Relaxed structures: Pm-3m AuZn(100) on P4/mbm KAlF4(001)

5 cells of AuZn(100) on 2 of KAlF4(001), with [02-1] along [110]; the film is strained by +0.3% and +0.3% in the plane and −0.4% along its normal. The learned potential PET-MAD placed the film on the substrate, for up to three pairs of terminations. DFT then relaxed up to 6 Å on each side of the interface, with the rest of the substrate held and the rest of the film rigid, and the same atoms of each slab alone.

The interface (12 Al, 20 Au, 48 F, 12 K and 20 Zn atoms), relaxed in r2SCAN+rVV10:
112
Lattice="4.9816 4.9816 0 -4.9816 4.9816 0 0 0 44.8" pbc="T T F"
K -0.01 2.484 7.199
K -0.01 7.466 7.199
F -2.5 2.501 7.854
F 2.482 2.501 7.854
F -0.022 4.974 7.854
F 4.96 4.974 7.854
F -0.959 1.542 9.624
Al 2.48 2.493 9.626
F 0.935 3.437 9.626
F -1.54 4.021 9.645
F 3.441 4.021 9.645
Al -0.011 4.981 9.626
Al 4.971 4.981 9.626
F -3.464 5.946 9.623
F 1.517 5.946 9.623
F -0.959 6.524 9.624
Al 2.48 7.474 9.626
F 0.935 8.418 9.626
F -0.003 0.007 11.397
F 2.476 2.484 11.397
F -0.003 4.989 11.397
F 2.476 7.465 11.397
K 0 2.491 12.707
K -2.491 4.982 12.707
K 2.491 4.982 12.707
K 0 7.472 12.707
F 0 0 14.001
F -2.491 2.491 14.001
F 2.491 2.491 14.001
F 0 4.982 14.001
Al 0 0 15.769
F -0.945 1.546 15.769
Al -2.491 2.491 15.769
Al 2.491 2.491 15.769
F 0.945 3.436 15.769
F -1.546 4.037 15.769
F 3.436 4.037 15.769
Al 0 4.982 15.769
F -3.436 5.926 15.769
F 1.546 5.926 15.769
F -0.945 6.527 15.769
F 0.945 8.417 15.769
F 0 0 17.538
F -2.491 2.491 17.538
F 2.491 2.491 17.538
F 0 4.982 17.538
K 0 2.491 18.831
K -2.491 4.982 18.831
K 2.491 4.982 18.831
K 0 7.472 18.831
F -2.326 7.371 20.115
F -2.311 2.388 20.178
F -0.16 5.077 20.152
F 4.839 5.062 20.152
F 0.935 3.399 21.596
F 0.956 8.368 21.678
F -3.456 5.876 21.806
F 3.431 3.971 21.924
Al -0.007 4.925 21.906
F 1.533 5.881 21.858
Al -2.521 7.428 21.865
Al 2.473 7.412 21.94
Al -0.006 9.903 21.91
F -1.555 3.957 21.999
F -1.008 6.438 22.112
F -1.004 1.449 22.175
F 2.241 2.521 23.604
F 0.154 4.797 23.641
F 0.154 9.746 23.651
F 2.253 7.469 23.756
K -2.339 5.145 24.245
K 2.645 4.861 24.331
Zn 1.865 7.596 26.024
Zn 0.26 9.321 26.91
Zn 0.886 2.375 27.143
Au -1.071 3.948 27.096
Zn -0.791 6.507 27.074
Zn 1.197 5.032 27.423
Au 3.579 6.177 27.416
Au 3.059 3.491 28.228
Au -2.911 5.526 28.446
Au 1.169 7.464 28.653
Zn -1.565 3.533 29.685
Zn 0.004 9.637 29.789
Zn 1.113 2.568 29.878
Zn 2.271 5.489 29.91
Zn -0.881 6.532 29.934
Au -0.813 1.619 31.42
Au 0.193 4.579 31.382
Au -2.832 5.475 31.437
Au 3.174 3.55 31.474
Au 1.209 7.555 31.512
Zn 1.182 2.564 32.956
Zn -1.807 3.56 32.956
Zn 2.178 5.553 32.956
Zn -0.811 6.549 32.956
Zn 0.186 9.538 32.956
Au -0.809 1.568 34.49
Au 3.176 3.56 34.49
Au 0.188 4.557 34.49
Au -2.801 5.553 34.49
Au 1.184 7.546 34.49
Zn 1.181 2.56 36.141
Zn -1.808 3.556 36.141
Zn 2.177 5.549 36.141
Zn -0.812 6.545 36.141
Zn 0.184 9.534 36.141
Au -0.814 1.56 37.541
Au 3.171 3.553 37.541
Au 0.182 4.549 37.541
Au -2.807 5.545 37.541
Au 1.179 7.538 37.541

The strained slab of Pm-3m AuZn(100) alone (20 Au and 20 Zn atoms), relaxed in r2SCAN+rVV10:
40
Lattice="4.9816 4.9816 0 -4.9816 4.9816 0 0 0 25.6" pbc="T T F"
Zn 2.06 7.834 7.296
Au -0.74 4.107 7.921
Zn 0.248 9.425 7.887
Zn -0.64 6.625 8.043
Zn 1.528 5.183 8.118
Zn 1.107 2.429 8.154
Au -1.219 1.398 8.634
Au 3.162 3.561 9.299
Au -2.749 5.438 9.331
Au 1.166 7.555 9.764
Zn -1.366 3.499 10.491
Zn 0.096 9.773 10.763
Zn 1.225 2.493 10.858
Zn 2.267 5.512 10.891
Zn -0.855 6.47 10.92
Au -0.784 1.653 12.412
Au 3.245 3.562 12.43
Au 0.232 4.535 12.35
Au -2.785 5.457 12.423
Au 1.249 7.542 12.539
Zn 1.234 2.564 13.939
Zn -1.755 3.56 13.939
Zn 2.23 5.553 13.939
Zn -0.759 6.549 13.939
Zn 0.238 9.538 13.939
Au -0.757 1.568 15.473
Au 3.228 3.561 15.473
Au 0.239 4.557 15.473
Au -2.749 5.553 15.473
Au 1.236 7.546 15.473
Zn 1.232 2.56 17.124
Zn -1.757 3.557 17.124
Zn 2.229 5.549 17.124
Zn -0.76 6.545 17.124
Zn 0.236 9.534 17.124
Au -0.762 1.56 18.524
Au 3.223 3.553 18.524
Au 0.234 4.549 18.524
Au -2.755 5.546 18.524
Au 1.231 7.538 18.524

The interface (12 Al, 20 Au, 48 F, 12 K and 20 Zn atoms), relaxed in r2SCAN+rVV10:
112
Lattice="4.9816 4.9816 0 -4.9816 4.9816 0 0 0 44.8" pbc="T T F"
K -0.01 2.484 7.125
K -0.01 7.466 7.125
F -2.5 2.501 7.779
F 2.482 2.501 7.779
F -0.022 4.974 7.779
F 4.96 4.974 7.779
F -0.959 1.542 9.549
F -3.464 5.946 9.548
F 1.517 5.946 9.548
F -0.959 6.524 9.549
Al 2.48 2.493 9.551
F 0.935 3.437 9.552
F -1.54 4.021 9.571
F 3.441 4.021 9.571
Al -0.011 4.981 9.551
Al 4.971 4.981 9.551
Al 2.48 7.474 9.551
F 0.935 8.418 9.552
F -0.003 0.007 11.322
F 2.476 2.484 11.323
F -0.003 4.989 11.322
F 2.476 7.465 11.323
K 0 2.491 12.633
K -2.491 4.982 12.633
K 2.491 4.982 12.633
K 0 7.472 12.633
F 0 0 13.927
F -2.491 2.491 13.927
F 2.491 2.491 13.927
F 0 4.982 13.927
Al 0 0 15.695
F -0.945 1.546 15.695
Al -2.491 2.491 15.695
Al 2.491 2.491 15.695
F 0.945 3.436 15.695
F -1.546 4.037 15.695
F 3.436 4.037 15.695
Al 0 4.982 15.695
F -3.436 5.926 15.695
F 1.546 5.926 15.695
F -0.945 6.527 15.695
F 0.945 8.417 15.695
F 0 0 17.463
F -2.491 2.491 17.463
F 2.491 2.491 17.463
F 0 4.982 17.463
K 0 2.491 18.757
K -2.491 4.982 18.757
K 2.491 4.982 18.757
K 0 7.472 18.757
F -2.58 2.602 20.061
F 2.376 2.605 20.094
F -4.852 4.905 20.081
F 0.125 4.886 20.077
F -0.912 1.581 21.615
F -0.921 6.566 21.62
Al 0.04 0.051 21.844
Al -2.442 2.536 21.82
F -1.498 4.083 21.808
F 3.48 4.081 21.826
Al 0.038 5.034 21.836
F 1.584 5.98 21.819
Al 2.538 2.54 21.857
F -3.393 5.987 21.875
F 1.021 8.496 22.006
F 1.025 3.52 22.061
F -0.056 0.17 23.598
F -2.301 2.463 23.575
F -0.062 5.192 23.59
F -2.271 7.448 23.643
K -2.523 4.911 24.202
K 2.422 5.024 24.2
Au -1.631 7.577 26.376
Au -0.687 3.062 27.11
Au -3.658 3.657 27.133
Au 0.373 5.802 27.069
Au 3.935 5.233 27.221
Zn 1.258 1.332 27.313
Zn 1.677 3.867 28.097
Zn -1.721 4.976 28.452
Zn 2.414 6.822 28.578
Zn -0.659 7.823 28.705
Au -2.893 6.83 29.822
Au -0.548 3.023 30.035
Au -3.659 3.953 30.105
Au 3.341 4.862 30.058
Au 0.414 5.808 30.073
Zn -1.649 4.967 31.533
Zn 2.406 6.923 31.511
Zn -0.678 7.824 31.513
Zn 0.32 0.944 31.564
Zn 1.418 3.851 31.592
Au -0.622 2.91 33.097
Au -3.611 3.906 33.097
Au 3.364 4.903 33.097
Au 0.375 5.899 33.097
Au -2.614 6.895 33.097
Zn 0.376 0.919 34.619
Zn 1.372 3.908 34.619
Zn -1.617 4.904 34.619
Zn 2.368 6.897 34.619
Zn -0.621 7.893 34.619
Au -0.622 2.909 36.227
Au -3.611 3.906 36.227
Au 3.363 4.902 36.227
Au 0.374 5.898 36.227
Au -2.615 6.895 36.227
Zn 0.374 0.918 37.583
Zn 1.37 3.907 37.583
Zn -1.619 4.904 37.583
Zn 2.367 6.896 37.583
Zn -0.622 7.893 37.583

The strained slab of Pm-3m AuZn(100) alone (20 Au and 20 Zn atoms), relaxed in r2SCAN+rVV10:
40
Lattice="4.9816 4.9816 0 -4.9816 4.9816 0 0 0 24" pbc="T T F"
Au -1.789 7.396 6.577
Zn 0.912 1.225 6.759
Au 1.114 8.6 6.904
Au -0.843 3.075 7.002
Au 3.553 5.176 7.034
Au 0.482 5.735 6.991
Zn -1.916 5.151 8.011
Zn 1.502 3.716 8.166
Zn 2.322 6.927 8.495
Zn -0.586 7.947 8.73
Au -0.49 2.935 9.9
Au -3.52 4.077 9.908
Au -2.707 6.825 9.856
Au 3.382 5.033 9.963
Au 0.319 5.776 9.962
Zn 2.358 6.987 11.402
Zn -0.602 7.919 11.415
Zn 0.373 0.954 11.486
Zn 1.444 3.886 11.458
Zn -1.606 4.921 11.495
Au -0.602 2.938 12.995
Au -3.591 3.934 12.995
Au 3.383 4.931 12.995
Au 0.394 5.927 12.995
Au -2.595 6.923 12.995
Zn 0.396 0.947 14.517
Zn 1.392 3.936 14.517
Zn -1.597 4.932 14.517
Zn 2.388 6.925 14.517
Zn -0.601 7.921 14.517
Au -0.602 2.938 16.126
Au -3.591 3.934 16.126
Au 3.383 4.93 16.126
Au 0.394 5.926 16.126
Au -2.595 6.923 16.126
Zn 0.394 0.946 17.481
Zn 1.39 3.935 17.481
Zn -1.599 4.932 17.481
Zn 2.386 6.924 17.481
Zn -0.603 7.92 17.481
